Relaxed structures: P21/m Pt6Si5(001) on Im-3m W(110)

3 cells of Pt6Si5(001) on 9 of W(110), with [110] along [3-3-1]; the film is strained by +1.4% and −3.9% in the plane and +1.2% along its normal. The learned potential PET-MAD placed the film on the substrate, for up to three pairs of terminations. DFT then relaxed up to 6 Å on each side of the interface, with the rest of the substrate held and the rest of the film rigid, and the same atoms of each slab alone.

The interface (36 Pt, 30 Si and 54 W atoms), relaxed in r2SCAN+rVV10:
120
Lattice="-6.3832 2.5792 0 -5.4713 -7.7376 0 0 0 40.32" pbc="T T F"
W -7.294 -6.445 6.649
W -4.559 -6.445 6.649
W -8.206 -3.866 6.649
W -5.47 -3.866 6.649
W -2.735 -3.866 6.649
W -6.382 -1.287 6.649
W -3.647 -1.287 6.649
W -0.911 -1.287 6.649
W -4.559 1.292 6.649
W -5.47 -7.736 8.8
W -9.118 -5.157 8.8
W -6.382 -5.157 8.8
W -3.646 -5.157 8.8
W -7.294 -2.578 8.8
W -4.558 -2.578 8.8
W -1.823 -2.578 8.8
W -5.47 0.001 8.8
W -2.734 0.001 8.8
W -7.295 -6.448 11.028
W -4.559 -6.448 11.028
W -8.207 -3.869 11.028
W -5.471 -3.869 11.028
W -2.736 -3.869 11.028
W -6.383 -1.29 11.028
W -3.647 -1.29 11.028
W -0.912 -1.29 11.028
W -4.559 1.29 11.028
W -9.118 -5.162 13.27
W -6.388 -5.161 13.264
W -10.027 -2.585 13.258
W -7.292 -2.579 13.258
W -4.554 -2.573 13.258
W -1.82 -2.573 13.267
W -5.473 0.01 13.269
W -2.737 0.003 13.276
W -6.382 2.577 13.28
W -7.28 -6.452 15.51
W -10.936 -3.873 15.512
W -8.222 -3.872 15.495
W -5.441 -3.873 15.46
W -9.119 -1.301 15.486
W -6.383 -1.277 15.471
W -3.644 -1.278 15.489
W -0.924 -1.283 15.546
W -4.572 1.298 15.534
W -6.342 -5.138 17.628
W -7.248 -2.584 17.614
W -4.578 -2.578 17.64
W -9.085 -5.177 17.698
W -8.255 -0.079 17.707
W -5.495 0.011 17.735
W -2.742 0.009 17.742
W -11.818 -5.117 17.836
W -9.998 -2.56 17.849
Si -5.774 -1.949 19.828
Pt -7.556 -5.991 19.915
Pt -1.584 -1.282 19.909
Si -5.252 -5.356 20.05
Pt -8.044 -2.338 20.076
Pt -9.907 -4.357 20.15
Pt -3.875 -3.379 20.162
Pt -4.15 -0.275 20.198
Si -5.687 1.428 20.163
Si -8.052 -4.146 21.63
Si -8.365 -0.511 21.625
Si -2.335 0.192 21.729
Pt -6.293 -5.619 22.414
Si -4.667 -3.601 22.404
Si -4.971 -0.269 22.44
Si -10.635 -4.49 22.466
Pt -6.669 -2.184 22.483
Pt -6.893 1.277 22.463
Pt -4.222 -5.234 24.124
Pt -8.15 -4.139 24.064
Pt -8.442 -0.65 24.066
Pt -2.342 0.182 24.092
Pt -4.808 1.562 24.142
Pt -4.54 -1.861 24.161
Si -6.534 -5.682 24.97
Si -6.838 -2.243 24.97
Si -7.142 1.196 24.97
Si -9.732 -4.391 25.845
Si -3.653 -3.531 25.845
Si -3.957 -0.092 25.845
Pt -7.455 -4.043 26.806
Pt -7.759 -0.604 26.806
Pt -1.679 0.256 26.806
Pt -4.901 -5.412 26.875
Pt -5.205 -1.974 26.875
Pt -5.509 1.465 26.875
Si -8.701 -5.924 27.838
Si -9.005 -2.485 27.838
Si -2.926 -1.625 27.838
Si -5.519 -7.214 28.713
Si -5.822 -3.776 28.713
Si -6.126 -0.337 28.713
Pt -8.168 -4.178 29.533
Pt -8.472 -0.739 29.533
Pt -2.393 0.121 29.533
Pt -4.208 -5.334 29.641
Pt -4.512 -1.895 29.641
Pt -4.816 1.544 29.641
Pt -5.752 -7.275 31.166
Pt -6.056 -3.836 31.166
Pt -6.36 -0.397 31.166
Si -7.694 -5.796 31.258
Si -7.998 -2.357 31.258
Si -1.918 -1.497 31.258
Si -4.333 -5.372 32.098
Si -4.637 -1.933 32.098
Si -4.941 1.506 32.098
Pt -8.44 -5.922 33.474
Si -7.024 -4.055 33.525
Pt -8.743 -2.483 33.474
Pt -2.664 -1.624 33.474
Si -7.328 -0.616 33.525
Si -1.249 0.244 33.525
Pt -10.824 -4.503 33.69
Pt -4.745 -3.643 33.69
Pt -5.049 -0.204 33.69

The strained slab of P21/m Pt6Si5(001) alone (36 Pt and 30 Si atoms), relaxed in r2SCAN+rVV10:
66
Lattice="-6.3832 2.5792 0 -5.4713 -7.7376 0 0 0 26.88" pbc="T T F"
Pt -7.625 -5.83 6.641
Pt -7.934 -2.381 6.644
Pt -1.854 -1.527 6.64
Si -5.335 -5.423 6.736
Si -5.643 -1.981 6.735
Si -5.948 1.455 6.736
Pt -10.014 -4.41 6.803
Pt -3.937 -3.545 6.804
Pt -4.239 -0.105 6.804
Si -8.038 -4.102 8.188
Si -8.347 -0.659 8.193
Si -2.266 0.196 8.193
Si -10.769 -4.534 9.024
Si -4.699 -3.675 9.02
Si -5.002 -0.237 9.02
Pt -6.3 -5.633 9.119
Pt -6.607 -2.193 9.12
Pt -6.91 1.248 9.119
Pt -8.147 -4.12 10.627
Pt -8.45 -0.678 10.629
Pt -2.37 0.179 10.629
Pt -4.184 -5.263 10.749
Pt -4.489 -1.827 10.749
Pt -4.792 1.611 10.75
Si -6.535 -5.683 11.567
Si -6.839 -2.244 11.567
Si -7.143 1.195 11.567
Si -9.733 -4.391 12.442
Si -3.654 -3.532 12.442
Si -3.958 -0.093 12.442
Pt -7.455 -4.044 13.403
Pt -7.76 -0.605 13.403
Pt -1.68 0.255 13.403
Pt -4.902 -5.413 13.472
Pt -5.206 -1.974 13.472
Pt -5.51 1.465 13.472
Si -8.702 -5.924 14.435
Si -9.006 -2.486 14.435
Si -2.926 -1.626 14.435
Si -5.519 -7.215 15.31
Si -5.823 -3.776 15.31
Si -6.127 -0.337 15.31
Pt -8.169 -4.178 16.13
Pt -8.473 -0.739 16.13
Pt -2.394 0.12 16.13
Pt -4.209 -5.335 16.239
Pt -4.513 -1.896 16.239
Pt -4.817 1.543 16.239
Pt -5.753 -7.275 17.764
Pt -6.057 -3.836 17.764
Pt -6.361 -0.398 17.764
Si -7.694 -5.797 17.855
Si -7.998 -2.358 17.855
Si -1.919 -1.498 17.855
Si -4.334 -5.373 18.695
Si -4.638 -1.934 18.695
Si -4.942 1.505 18.695
Pt -8.44 -5.923 20.071
Si -7.025 -4.055 20.122
Pt -8.744 -2.484 20.071
Pt -2.665 -1.624 20.071
Si -7.329 -0.616 20.122
Si -1.25 0.243 20.122
Pt -10.825 -4.504 20.287
Pt -4.746 -3.644 20.287
Pt -5.05 -0.205 20.287

The interface (36 Pt, 30 Si and 54 W atoms), relaxed in r2SCAN+rVV10:
120
Lattice="-6.3832 2.5792 0 -5.4713 -7.7376 0 0 0 40.32" pbc="T T F"
W -7.294 -6.445 6.521
W -4.559 -6.445 6.521
W -8.206 -3.866 6.521
W -5.47 -3.866 6.521
W -2.735 -3.866 6.521
W -6.382 -1.287 6.521
W -3.647 -1.287 6.521
W -0.911 -1.287 6.521
W -4.559 1.292 6.521
W -5.47 -7.736 8.672
W -9.118 -5.157 8.672
W -6.382 -5.157 8.672
W -3.646 -5.157 8.672
W -7.294 -2.578 8.672
W -4.558 -2.578 8.672
W -1.823 -2.578 8.672
W -5.47 0.001 8.672
W -2.734 0.001 8.672
W -7.295 -6.448 10.9
W -4.559 -6.448 10.9
W -8.207 -3.869 10.9
W -5.471 -3.869 10.9
W -2.736 -3.869 10.9
W -6.383 -1.29 10.9
W -3.647 -1.29 10.9
W -0.912 -1.29 10.9
W -4.559 1.29 10.9
W -9.117 -5.17 13.137
W -6.379 -5.172 13.14
W -10.031 -2.589 13.135
W -7.295 -2.591 13.135
W -4.558 -2.587 13.131
W -1.829 -2.582 13.136
W -5.471 -0.007 13.135
W -2.741 -0.007 13.139
W -0.005 -0.006 13.15
W -5.452 -3.89 15.349
W -6.398 -1.303 15.341
W -7.291 -6.462 15.394
W -10.921 -3.899 15.395
W -8.216 -3.888 15.361
W -9.117 -1.295 15.372
W -3.641 -1.299 15.373
W -0.921 -1.298 15.38
W -4.578 1.282 15.37
W -6.311 -5.205 17.525
W -7.276 -2.659 17.512
W -5.481 -0.026 17.508
W -9.149 -5.179 17.635
W -3.609 -5.091 17.619
W -4.611 -2.601 17.579
W -2.794 0.018 17.568
W -1.841 -2.593 17.65
W -6.388 2.547 17.688
Pt -7.681 -4.64 19.815
Pt -10.387 -3.906 19.848
Si -6.162 -2.861 19.778
Pt -8.325 -1.747 19.8
Si -6.654 0.177 19.809
Si -6.296 -6.484 19.882
Pt -1.959 -0.774 19.882
Pt -4.345 0.926 19.856
Pt -3.945 -2.624 20.234
Pt -5.865 -1.156 21.715
Pt -5.588 -4.687 21.784
Si -9.445 -5.044 21.935
Pt -6.224 2.195 21.853
Si -3.344 -4.281 22.045
Si -3.593 -0.824 21.99
Pt -7.769 -6.632 22.065
Pt -7.994 -3.207 22.181
Pt -1.917 -2.429 22.201
Si -5.88 -6.389 23.506
Si -6.11 -2.905 23.527
Si -6.437 0.517 23.558
Pt -4.767 -1.044 24.343
Si -3.072 0.955 24.333
Pt -10.538 -5.313 24.369
Pt -4.488 -4.508 24.355
Si -8.821 -3.352 24.37
Si -2.74 -2.501 24.38
Pt -5.997 -6.405 25.949
Pt -6.301 -2.966 25.949
Pt -6.605 0.473 25.949
Pt -8.453 -5.003 26.051
Pt -8.757 -1.564 26.051
Pt -2.678 -0.705 26.051
Si -10.771 -5.375 26.866
Si -4.692 -4.515 26.866
Si -4.996 -1.076 26.866
Si -7.586 -6.662 27.741
Si -7.89 -3.223 27.741
Si -1.811 -2.364 27.741
Pt -5.308 -6.315 28.702
Pt -5.612 -2.876 28.702
Pt -5.916 0.563 28.702
Pt -9.137 -5.105 28.771
Pt -3.058 -4.245 28.771
Pt -3.362 -0.806 28.771
Si -6.833 -4.756 29.76
Si -7.137 -1.317 29.76
Si -1.058 -0.458 29.76
Si -10.091 -3.472 30.657
Si -4.012 -2.612 30.657
Si -4.316 0.827 30.657
Pt -8.47 -5.037 31.44
Pt -8.774 -1.598 31.44
Pt -2.695 -0.739 31.44
Pt -5.95 -6.452 31.497
Pt -6.253 -3.013 31.497
Pt -6.558 0.426 31.497
Pt -10.204 -3.504 33.239
Pt -4.125 -2.645 33.239
Pt -4.429 0.794 33.239
Si -5.926 -4.683 33.27
Si -6.23 -1.244 33.27
Si -6.534 2.195 33.27
Si -8.399 -5.058 33.822
Si -8.703 -1.619 33.822
Si -2.624 -0.76 33.822

The strained slab of P21/m Pt6Si5(001) alone (36 Pt and 30 Si atoms), relaxed in r2SCAN+rVV10:
66
Lattice="-6.3832 2.5792 0 -5.4713 -7.7376 0 0 0 28" pbc="T T F"
Si -6.048 -6.604 6.893
Si -6.352 -3.162 6.894
Si -6.657 0.276 6.895
Pt -7.718 -5.036 7.081
Pt -8.025 -1.598 7.08
Pt -1.946 -0.738 7.081
Pt -10.197 -3.634 7.473
Pt -4.119 -2.759 7.472
Pt -4.424 0.673 7.477
Pt -5.687 -4.724 9.016
Pt -5.995 -1.285 9.018
Pt -6.3 2.152 9.018
Si -9.483 -5.225 9.129
Si -3.401 -4.366 9.111
Si -3.708 -0.925 9.127
Pt -7.778 -6.772 9.37
Pt -8.082 -3.335 9.37
Pt -2.004 -2.473 9.37
Si -5.891 -6.44 10.738
Si -6.195 -3.003 10.738
Si -6.502 0.436 10.739
Pt -10.578 -5.423 11.542
Pt -4.499 -4.564 11.544
Pt -4.803 -1.123 11.543
Si -8.867 -3.441 11.567
Si -2.79 -2.584 11.566
Si -3.09 0.857 11.568
Pt -6.032 -6.496 13.151
Pt -6.336 -3.057 13.151
Pt -6.64 0.382 13.151
Pt -8.488 -5.094 13.253
Pt -8.792 -1.655 13.253
Pt -2.713 -0.796 13.253
Si -10.806 -5.466 14.068
Si -4.727 -4.606 14.068
Si -5.031 -1.167 14.068
Si -7.621 -6.753 14.943
Si -7.925 -3.315 14.943
Si -1.846 -2.455 14.943
Pt -5.343 -6.406 15.904
Pt -5.647 -2.967 15.904
Pt -5.951 0.472 15.904
Pt -9.172 -5.196 15.973
Pt -3.093 -4.336 15.973
Pt -3.397 -0.897 15.973
Si -6.868 -4.847 16.962
Si -7.172 -1.408 16.962
Si -1.093 -0.549 16.962
Si -10.126 -3.563 17.859
Si -4.047 -2.703 17.859
Si -4.351 0.736 17.859
Pt -8.505 -5.128 18.642
Pt -8.809 -1.689 18.642
Pt -2.73 -0.83 18.642
Pt -5.985 -6.543 18.699
Pt -6.288 -3.104 18.699
Pt -6.593 0.335 18.699
Pt -10.239 -3.596 20.441
Pt -4.16 -2.736 20.441
Pt -4.464 0.703 20.441
Si -5.961 -4.774 20.471
Si -6.265 -1.335 20.471
Si -6.569 2.104 20.471
Si -8.434 -5.149 21.024
Si -8.738 -1.711 21.024
Si -2.659 -0.851 21.024

The interface (36 Pt, 30 Si and 54 W atoms), relaxed in r2SCAN+rVV10:
120
Lattice="-6.3832 2.5792 0 -5.4713 -7.7376 0 0 0 40.32" pbc="T T F"
W -7.294 -6.445 6.717
W -4.559 -6.445 6.717
W -8.206 -3.866 6.717
W -5.47 -3.866 6.717
W -2.735 -3.866 6.717
W -6.382 -1.287 6.717
W -3.647 -1.287 6.717
W -0.911 -1.287 6.717
W -4.559 1.292 6.717
W -5.47 -7.736 8.868
W -9.118 -5.157 8.868
W -6.382 -5.157 8.868
W -3.646 -5.157 8.868
W -7.294 -2.578 8.868
W -4.558 -2.578 8.868
W -1.823 -2.578 8.868
W -5.47 0.001 8.868
W -2.734 0.001 8.868
W -7.295 -6.448 11.096
W -4.559 -6.448 11.096
W -8.207 -3.869 11.096
W -5.471 -3.869 11.096
W -2.736 -3.869 11.096
W -6.383 -1.29 11.096
W -3.647 -1.29 11.096
W -0.912 -1.29 11.096
W -4.559 1.29 11.096
W -9.126 -5.16 13.332
W -6.387 -5.162 13.329
W -3.652 -5.162 13.333
W -7.296 -2.584 13.332
W -4.557 -2.582 13.336
W -1.83 -2.58 13.343
W -5.472 -0.003 13.335
W -2.732 -0.007 13.338
W -0.004 -0.007 13.337
W -7.302 -6.467 15.543
W -8.231 -3.877 15.546
W -5.46 -3.868 15.549
W -6.391 -1.293 15.541
W -4.57 -6.446 15.58
W -9.112 -1.29 15.58
W -3.641 -1.294 15.583
W -7.29 1.275 15.598
W -4.574 1.294 15.564
W -6.488 -5.168 17.72
W -7.272 -2.59 17.731
W -9.13 -5.2 17.777
W -10.002 -2.571 17.817
W -4.588 -2.608 17.762
W -5.453 -0.011 17.765
W -2.717 -0.023 17.765
W -5.453 -7.676 17.86
W -1.846 -2.596 17.872
Si -6.026 -1.584 19.684
Si -5.279 -5.218 19.764
Si -6.433 1.088 19.86
Si -7.722 -5.528 19.983
Si -8.369 -2.522 20.01
Si -2.599 -1.34 20.024
Pt -10.069 -4.342 20.169
Pt -3.999 0.5 20.212
Pt -3.685 -3.425 20.295
Pt -7.792 -0.124 21.723
Pt -7.755 -3.92 21.894
Pt -5.413 -1.733 21.944
Pt -1.927 0.77 21.988
Pt -5.781 1.77 22.041
Pt -5.134 -5.169 22.066
Si -3.796 -3.285 22.781
Si -4.161 0.188 22.803
Si -9.935 -4.155 22.857
Si -7.116 -2.001 23.541
Si -1.081 -1.129 23.626
Si -6.793 -5.448 23.752
Pt -2.231 -3.041 24.619
Pt -4.471 -5.051 24.713
Pt -8.31 -3.861 24.693
Pt -4.803 -1.633 24.658
Pt -2.574 0.368 24.727
Pt -5.096 1.817 24.705
Si -5.759 -6.957 25.68
Si -6.063 -3.518 25.68
Si -6.367 -0.079 25.68
Si -8.96 -5.668 26.555
Si -9.264 -2.229 26.555
Si -3.184 -1.37 26.555
Pt -5.191 -5.18 27.371
Pt -5.495 -1.741 27.371
Pt -5.799 1.698 27.371
Pt -7.651 -3.778 27.47
Pt -7.955 -0.339 27.47
Pt -1.875 0.52 27.47
Si -11.22 -4.274 29.047
Si -5.141 -3.414 29.047
Si -5.445 0.025 29.047
Pt -9.204 -5.732 29.064
Pt -9.508 -2.293 29.064
Pt -3.429 -1.433 29.064
Si -7.828 -3.86 29.881
Si -8.132 -0.421 29.881
Si -2.053 0.439 29.881
Pt -5.636 -6.963 31.249
Pt -5.94 -3.525 31.249
Pt -6.244 -0.085 31.249
Pt -8.033 -5.579 31.607
Si -4.235 -5.077 31.553
Pt -8.337 -2.14 31.607
Si -4.539 -1.638 31.553
Pt -2.258 -1.28 31.607
Si -4.843 1.801 31.553
Pt -9.888 -4.106 33.176
Pt -3.809 -3.246 33.176
Pt -4.113 0.193 33.176
Pt -5.935 -5.25 33.591
Si -7.63 -3.682 33.639
Pt -6.239 -1.811 33.591
Si -7.934 -0.243 33.639
Si -1.855 0.617 33.639
Pt -6.543 1.628 33.591

The strained slab of P21/m Pt6Si5(001) alone (36 Pt and 30 Si atoms), relaxed in r2SCAN+rVV10:
66
Lattice="-6.3832 2.5792 0 -5.4713 -7.7376 0 0 0 28" pbc="T T F"
Si -5.205 -5.184 6.96
Si -5.505 -1.744 6.959
Si -5.814 1.694 6.96
Si -7.626 -5.474 7.524
Pt -9.869 -4.197 7.543
Pt -3.787 -3.338 7.543
Si -7.925 -2.033 7.526
Si -1.851 -1.175 7.524
Pt -4.092 0.104 7.543
Pt -7.694 -3.726 9.246
Pt -7.998 -0.285 9.248
Pt -1.919 0.573 9.247
Pt -5.178 -5.2 9.396
Pt -5.482 -1.761 9.395
Pt -5.786 1.678 9.396
Si -9.935 -4.184 10.113
Si -3.856 -3.324 10.113
Si -4.16 0.115 10.113
Si -6.83 -5.477 11.045
Si -7.134 -2.038 11.045
Si -1.054 -1.178 11.046
Pt -4.528 -5.105 12.073
Pt -8.363 -3.939 12.059
Pt -2.284 -3.079 12.06
Pt -4.832 -1.666 12.073
Pt -2.588 0.36 12.06
Pt -5.136 1.773 12.073
Si -5.788 -6.994 13.053
Si -6.092 -3.555 13.053
Si -6.396 -0.116 13.053
Si -8.989 -5.705 13.928
Si -9.293 -2.266 13.928
Si -3.214 -1.407 13.928
Pt -5.221 -5.217 14.744
Pt -5.524 -1.778 14.744
Pt -5.829 1.661 14.744
Pt -7.68 -3.815 14.843
Pt -7.984 -0.376 14.843
Pt -1.905 0.483 14.843
Pt -9.233 -5.769 16.437
Si -11.249 -4.311 16.42
Si -5.17 -3.451 16.42
Pt -9.537 -2.33 16.437
Pt -3.458 -1.47 16.437
Si -5.474 -0.012 16.42
Si -7.857 -3.897 17.254
Si -8.161 -0.458 17.254
Si -2.082 0.402 17.254
Pt -5.665 -7 18.622
Pt -5.969 -3.562 18.622
Pt -6.273 -0.123 18.622
Si -4.264 -5.114 18.926
Si -4.568 -1.675 18.926
Si -4.872 1.764 18.926
Pt -8.062 -5.616 18.98
Pt -8.366 -2.177 18.98
Pt -2.287 -1.317 18.98
Pt -9.917 -4.143 20.549
Pt -3.838 -3.283 20.549
Pt -4.142 0.156 20.549
Pt -5.964 -5.287 20.964
Si -7.66 -3.719 21.013
Pt -6.268 -1.848 20.964
Si -7.964 -0.28 21.013
Si -1.884 0.58 21.013
Pt -6.572 1.591 20.964
